Relaxed structures from a DFT study of ZnEt2 adsorbed on bare monoclinic ZrO2(-111)

They can include metastable forms and reference structures, such as a clean host or a free molecule. Learned potentials proposed many of the starting structures, and made any amorphous part.

A slab (C4H10O72ZnZr36), relaxed in r2SCAN+rVV10 with the first 36 atoms held:
123
Lattice="11.9703 0 0 -4.9808 11.1149 0 0 0 33" pbc="T T F"
O 8.003 3.232 5
O 2.352 6.937 5
O -3.298 10.642 5
O 10.682 0.442 5.446
O 5.032 4.147 5.446
O -0.619 7.852 5.446
O 4.436 0.532 5.537
O -1.214 4.237 5.537
O 5.106 7.942 5.537
O 8.232 0.659 5.926
Zr 9.528 2.347 5.899
O 2.582 4.364 5.926
Zr 3.877 6.052 5.899
O -3.069 8.069 5.926
Zr -1.773 9.757 5.899
O 1.8 2.027 6.142
O 8.12 5.732 6.142
O 2.47 9.437 6.142
Zr 3.832 2.599 6.155
Zr -1.819 6.304 6.155
Zr 4.501 10.009 6.155
Zr 6.307 0.128 6.431
Zr 0.589 0.353 6.428
Zr 0.657 3.833 6.431
Zr 6.909 4.058 6.428
Zr 6.976 7.538 6.431
Zr 1.258 7.763 6.428
O 5.876 2.143 6.948
O 0.226 5.848 6.948
O 6.546 9.553 6.948
O -0.562 2.257 7.149
O 5.758 5.962 7.149
O 0.108 9.667 7.149
O 8.593 3.098 7.498
O 2.943 6.803 7.498
O -2.708 10.508 7.498
O 3.776 2.969 8.134
O -1.87 6.669 8.135
O 4.45 10.374 8.135
O 6.697 0.213 8.509
O 1.048 3.925 8.513
O 7.363 7.63 8.511
O 0.242 0.305 8.735
O 6.559 4.015 8.742
O 0.914 7.712 8.741
Zr -0.106 5.772 9.049
Zr 6.213 9.482 9.047
Zr 5.54 2.073 9.052
O 4.248 0.468 9.174
O -1.401 4.178 9.182
O 4.913 7.887 9.185
Zr -0.275 2.297 9.287
Zr 6.037 6.009 9.309
Zr 0.395 9.703 9.285
Zr 8.616 3.607 9.51
Zr 2.971 7.313 9.521
Zr -2.679 11.024 9.514
O 9.748 1.726 9.61
O 4.094 5.431 9.631
O -1.553 9.13 9.614
Zr 8.45 0.137 9.748
Zr -2.849 7.545 9.745
Zr 2.804 3.827 9.763
O 1.776 1.892 10.069
O 8.1 5.601 10.062
O 2.458 9.3 10.07
O 7.305 1.986 10.283
O 1.652 5.69 10.31
O -4.002 9.392 10.295
O 4.529 2.9 10.658
O -1.103 6.621 10.662
O 5.238 10.352 10.666
O -0.237 2.844 11.303
O 6.093 6.598 11.316
O 0.436 10.258 11.292
O -2.382 11.047 11.646
O 8.927 3.656 11.654
O 3.29 7.36 11.697
O 8.116 0.085 11.841
O 2.46 3.759 11.868
O -3.179 7.471 11.852
Zr 7.782 5.536 12.305
Zr 1.447 1.849 12.371
Zr 7.685 2.082 12.375
O 6.517 3.892 12.434
Zr 2.043 5.777 12.382
Zr 2.11 9.274 12.352
Zr -3.601 9.481 12.37
O 0.877 7.602 12.528
O 0.234 0.176 12.62
Zr -1.133 7.02 12.637
Zr 5.19 10.765 12.637
Zr 4.521 3.288 12.659
O 5.784 1.536 12.887
Zr -1.169 3.568 12.908
O 0.138 5.273 12.945
Zr 5.137 7.347 12.944
Zr -0.51 10.969 12.899
O 6.461 8.959 12.967
O 9.59 1.671 13.248
O 3.96 5.314 13.211
O -2.331 5.461 13.339
O -1.736 9.076 13.265
O 3.991 9.236 13.316
O 3.311 1.72 13.353
O 0.349 2.664 13.802
O 6.671 6.263 13.804
O 1.009 10.06 13.797
H 2.457 7.221 14.544
H 7.604 3.472 14.616
H 5.004 2.729 15.012
Zn 5.234 5.396 15.052
H 4.745 8.115 15.343
H 7.218 2 15.543
C 7.074 3.086 15.502
C 5.601 3.502 15.522
C 2.834 7.135 15.577
C 4.36 7.128 15.641
H 2.41 6.212 15.981
H 2.368 7.979 16.095
H 7.622 3.514 16.344
H 5.223 3.41 16.547
H 4.67 7.079 16.693

A slab (C4H10O72ZnZr36), relaxed in r2SCAN+rVV10 with the first 36 atoms held:
123
Lattice="11.9703 0 0 -4.9808 11.1149 0 0 0 33" pbc="T T F"
O 8.003 3.232 5
O 2.352 6.937 5
O -3.298 10.642 5
O 10.682 0.442 5.446
O 5.032 4.147 5.446
O -0.619 7.852 5.446
O 4.436 0.532 5.537
O -1.214 4.237 5.537
O 5.106 7.942 5.537
O 8.232 0.659 5.926
Zr 9.528 2.347 5.899
O 2.582 4.364 5.926
Zr 3.877 6.052 5.899
O -3.069 8.069 5.926
Zr -1.773 9.757 5.899
O 1.8 2.027 6.142
O 8.12 5.732 6.142
O 2.47 9.437 6.142
Zr 3.832 2.599 6.155
Zr -1.819 6.304 6.155
Zr 4.501 10.009 6.155
Zr 6.307 0.128 6.431
Zr 0.589 0.353 6.428
Zr 0.657 3.833 6.431
Zr 6.909 4.058 6.428
Zr 6.976 7.538 6.431
Zr 1.258 7.763 6.428
O 5.876 2.143 6.948
O 0.226 5.848 6.948
O 6.546 9.553 6.948
O -0.562 2.257 7.149
O 5.758 5.962 7.149
O 0.108 9.667 7.149
O 8.593 3.098 7.498
O 2.943 6.803 7.498
O -2.708 10.508 7.498
O 3.78 2.957 8.134
O -1.876 6.668 8.14
O 4.447 10.369 8.136
O 6.693 0.218 8.512
O 1.043 3.92 8.508
O 7.37 7.628 8.515
O 0.242 0.298 8.741
O 6.563 4.009 8.735
O 0.908 7.721 8.74
Zr 5.546 2.07 9.047
Zr 6.214 9.476 9.049
Zr -0.114 5.78 9.054
O 4.246 0.476 9.2
O -1.402 4.175 9.186
O 4.922 7.881 9.182
Zr -0.276 2.291 9.284
Zr 6.046 6 9.287
Zr 0.386 9.713 9.316
Zr 8.621 3.61 9.516
Zr 2.968 7.317 9.506
Zr -2.68 11.015 9.52
O 9.745 1.717 9.611
O 4.096 5.43 9.605
O -1.562 9.136 9.619
Zr 8.45 0.129 9.749
Zr 2.801 3.839 9.74
Zr -2.843 7.53 9.774
O 1.787 1.889 10.06
O 8.097 5.593 10.074
O 2.447 9.305 10.067
O 7.298 1.979 10.296
O 1.655 5.694 10.276
O -3.999 9.391 10.312
O 4.573 2.946 10.662
O -1.097 6.628 10.676
O 5.212 10.321 10.663
O -0.24 2.832 11.292
O 6.074 6.534 11.306
O 0.427 10.252 11.333
O 8.913 3.631 11.649
O 3.27 7.359 11.643
O -2.371 11.071 11.697
O 2.465 3.779 11.828
O 8.114 0.055 11.856
O -3.198 7.453 11.875
Zr 1.435 1.857 12.345
Zr 2.12 9.233 12.328
Zr 7.695 2.066 12.372
Zr 7.763 5.549 12.374
Zr 2.037 5.777 12.353
Zr -3.616 9.479 12.379
O 0.197 0.185 12.521
Zr 4.516 3.351 12.632
O 6.549 3.876 12.633
O 0.9 7.567 12.58
Zr 5.179 10.72 12.639
Zr -1.131 6.979 12.691
O 5.781 1.542 12.949
Zr -1.182 3.546 12.9
O 0.132 5.214 12.868
Zr 5.146 7.27 12.909
O 6.449 8.97 12.942
Zr -0.53 11.055 12.96
O -1.698 9.02 13.182
O 9.558 1.657 13.268
O 3.315 1.832 13.313
O 3.916 5.379 13.257
O 3.982 9.159 13.344
O -2.34 5.416 13.357
O 0.335 2.634 13.794
O 6.662 6.367 13.805
O 1.011 9.975 13.823
H -3.241 10.986 14.52
H -0.297 6.409 14.948
Zn -0.467 9.107 15.008
H 4.031 0.767 15.333
C -2.844 10.855 15.541
C -0.521 7.236 15.641
C -1.317 10.876 15.578
H -2.701 6.987 15.706
H -3.242 9.904 15.907
H 1.664 0.548 16.108
H 0.323 7.159 16.339
C -1.836 6.931 16.373
H -0.988 10.767 16.621
H -1.847 5.93 16.816
H -2.009 7.645 17.182

A slab (C4H10O72ZnZr36), relaxed in r2SCAN+rVV10 with the first 36 atoms held:
123
Lattice="11.9703 0 0 -4.9808 11.1149 0 0 0 33" pbc="T T F"
O 8.003 3.232 5
O 2.352 6.937 5
O -3.298 10.642 5
O 10.682 0.442 5.446
O 5.032 4.147 5.446
O -0.619 7.852 5.446
O 4.436 0.532 5.537
O -1.214 4.237 5.537
O 5.106 7.942 5.537
O 8.232 0.659 5.926
Zr 9.528 2.347 5.899
O 2.582 4.364 5.926
Zr 3.877 6.052 5.899
O -3.069 8.069 5.926
Zr -1.773 9.757 5.899
O 1.8 2.027 6.142
O 8.12 5.732 6.142
O 2.47 9.437 6.142
Zr 3.832 2.599 6.155
Zr -1.819 6.304 6.155
Zr 4.501 10.009 6.155
Zr 6.307 0.128 6.431
Zr 0.589 0.353 6.428
Zr 0.657 3.833 6.431
Zr 6.909 4.058 6.428
Zr 6.976 7.538 6.431
Zr 1.258 7.763 6.428
O 5.876 2.143 6.948
O 0.226 5.848 6.948
O 6.546 9.553 6.948
O -0.562 2.257 7.149
O 5.758 5.962 7.149
O 0.108 9.667 7.149
O 8.593 3.098 7.498
O 2.943 6.803 7.498
O -2.708 10.508 7.498
O 3.778 2.959 8.136
O -1.871 6.662 8.134
O 4.444 10.373 8.14
O 6.701 0.218 8.514
O 1.042 3.923 8.512
O 7.363 7.625 8.508
O 0.239 0.311 8.741
O 6.562 4.003 8.741
O 0.913 7.714 8.735
Zr 5.545 2.066 9.049
Zr -0.105 5.775 9.047
Zr 6.205 9.485 9.054
O 4.252 0.471 9.182
O -1.404 4.181 9.2
O 4.917 7.88 9.185
Zr -0.284 2.303 9.316
Zr 6.044 5.996 9.284
Zr 0.396 9.705 9.287
Zr 8.621 3.605 9.52
Zr 2.97 7.315 9.516
Zr -2.682 11.022 9.506
O 9.738 1.726 9.619
O 4.095 5.422 9.611
O -1.554 9.135 9.605
Zr 2.799 3.834 9.749
Zr -2.85 7.544 9.74
Zr 8.458 0.12 9.774
O 1.777 1.895 10.067
O 8.107 5.594 10.06
O 2.447 9.299 10.074
O 7.302 1.981 10.312
O 1.647 5.684 10.296
O -3.996 9.399 10.276
O 4.543 2.911 10.663
O -1.078 6.651 10.662
O 5.222 10.333 10.676
O -0.243 2.842 11.333
O 6.08 6.537 11.292
O 0.423 10.239 11.306
O 3.262 7.336 11.649
O -2.381 11.064 11.643
O 8.93 3.661 11.697
O -3.185 7.484 11.828
O 8.102 0.043 11.875
O 2.463 3.76 11.856
Zr 1.45 1.823 12.328
Zr 7.754 5.562 12.345
Zr 7.685 2.07 12.379
Zr 2.044 5.771 12.372
Zr 2.112 9.254 12.374
Zr -3.614 9.482 12.353
O 6.517 3.89 12.52
O 0.23 0.157 12.58
Zr 4.509 3.31 12.639
Zr -1.135 7.056 12.632
O 0.899 7.581 12.633
Zr 5.189 10.684 12.691
O 5.78 1.561 12.943
O 0.13 5.247 12.949
Zr 5.137 7.251 12.9
O 6.452 8.919 12.868
Zr -0.505 10.975 12.908
Zr -1.2 3.645 12.96
O 9.603 1.611 13.182
O 3.312 1.749 13.344
O 3.907 5.362 13.268
O -2.335 5.538 13.313
O -1.735 9.084 13.257
O 3.98 9.121 13.357
O 0.341 2.565 13.824
O 6.654 6.339 13.794
O 1.012 10.072 13.805
H 8.061 3.576 14.513
H 6.025 10.118 14.948
Zn 10.835 1.7 15.009
H -1.619 4.475 15.333
C 8.456 3.449 15.535
C 9.983 3.469 15.576
C 5.793 10.943 15.641
H 3.61 10.7 15.687
H 8.057 2.499 15.903
H 7.982 4.258 16.099
H 6.628 10.864 16.348
C 4.471 10.636 16.359
H 10.31 3.358 16.62
H 4.454 9.631 16.794
H 9.274 0.229 17.173

A slab (C4H10O72ZnZr36), relaxed in r2SCAN+rVV10 with the first 36 atoms held:
123
Lattice="11.9703 0 0 -4.9808 11.1149 0 0 0 33" pbc="T T F"
O 8.003 3.232 5
O 2.352 6.937 5
O -3.298 10.642 5
O 10.682 0.442 5.446
O 5.032 4.147 5.446
O -0.619 7.852 5.446
O 4.436 0.532 5.537
O -1.214 4.237 5.537
O 5.106 7.942 5.537
O 8.232 0.659 5.926
Zr 9.528 2.347 5.899
O 2.582 4.364 5.926
Zr 3.877 6.052 5.899
O -3.069 8.069 5.926
Zr -1.773 9.757 5.899
O 1.8 2.027 6.142
O 8.12 5.732 6.142
O 2.47 9.437 6.142
Zr 3.832 2.599 6.155
Zr -1.819 6.304 6.155
Zr 4.501 10.009 6.155
Zr 6.307 0.128 6.431
Zr 0.589 0.353 6.428
Zr 0.657 3.833 6.431
Zr 6.909 4.058 6.428
Zr 6.976 7.538 6.431
Zr 1.258 7.763 6.428
O 5.876 2.143 6.948
O 0.226 5.848 6.948
O 6.546 9.553 6.948
O -0.562 2.257 7.149
O 5.758 5.962 7.149
O 0.108 9.667 7.149
O 8.593 3.098 7.498
O 2.943 6.803 7.498
O -2.708 10.508 7.498
O 3.778 2.96 8.137
O -1.875 6.668 8.14
O 4.448 10.377 8.129
O 6.69 0.218 8.509
O 1.045 3.922 8.511
O 7.369 7.623 8.512
O 0.241 0.306 8.742
O 6.566 4.012 8.737
O 0.909 7.714 8.736
Zr 5.541 2.069 9.049
Zr -0.111 5.778 9.048
Zr 6.219 9.477 9.05
O 4.247 0.474 9.201
O -1.403 4.178 9.184
O 4.921 7.879 9.178
Zr -0.281 2.299 9.3
Zr 6.046 6 9.288
Zr 0.392 9.704 9.289
Zr 8.621 3.613 9.519
Zr 2.97 7.319 9.514
Zr -2.688 11.005 9.517
O 9.75 1.722 9.63
O 4.094 5.429 9.607
O -1.557 9.134 9.608
Zr 8.446 0.125 9.742
Zr 2.803 3.844 9.747
Zr -2.855 7.546 9.768
O 1.785 1.89 10.067
O 8.104 5.597 10.082
O 2.446 9.303 10.061
O 7.302 1.988 10.295
O 1.648 5.688 10.295
O -3.998 9.392 10.301
O 5.187 10.305 10.639
O 4.569 2.944 10.664
O -1.088 6.644 10.671
O -0.22 2.886 11.312
O 6.074 6.534 11.303
O 0.433 10.236 11.307
O 3.267 7.348 11.649
O 8.938 3.642 11.672
O -2.376 11.062 11.673
O 8.113 0.056 11.846
O 2.473 3.761 11.848
O -3.194 7.492 11.866
Zr 1.473 1.826 12.299
O 0.171 0.206 12.396
Zr 7.7 2.066 12.371
Zr 7.76 5.566 12.376
Zr 2.046 5.771 12.373
Zr 2.117 9.25 12.369
Zr -3.607 9.499 12.425
Zr 4.528 3.315 12.643
O 6.56 3.883 12.636
Zr -1.128 7.028 12.648
O 0.906 7.574 12.632
Zr 5.176 10.722 12.609
O 5.785 1.55 12.907
Zr -1.185 3.584 12.926
Zr 5.139 7.277 12.904
O 6.437 8.976 12.901
Zr -0.49 10.967 12.915
O 0.141 5.232 12.956
O -1.673 9.043 13.228
O 9.58 1.637 13.255
O 3.331 1.776 13.338
O 3.915 5.374 13.266
O -2.33 5.48 13.331
O 3.982 9.158 13.348
O 0.358 2.57 13.813
O 6.662 6.384 13.803
O 1.03 10.071 13.805
H 1.911 0.011 14.283
H -4.384 10.05 14.854
H 9.676 3.244 15.166
C -3.692 10.855 15.153
H -0.848 4.292 15.395
Zn 0.216 1.381 15.53
C -1.583 3.652 15.902
H -2.175 9.494 15.976
C -2.772 10.363 16.27
H 9.789 4.33 16.521
H 2.903 0.033 16.582
C -0.906 2.52 16.667
H 10.308 1.917 17.178
H -3.35 10.083 17.152
H -0.281 2.943 17.461
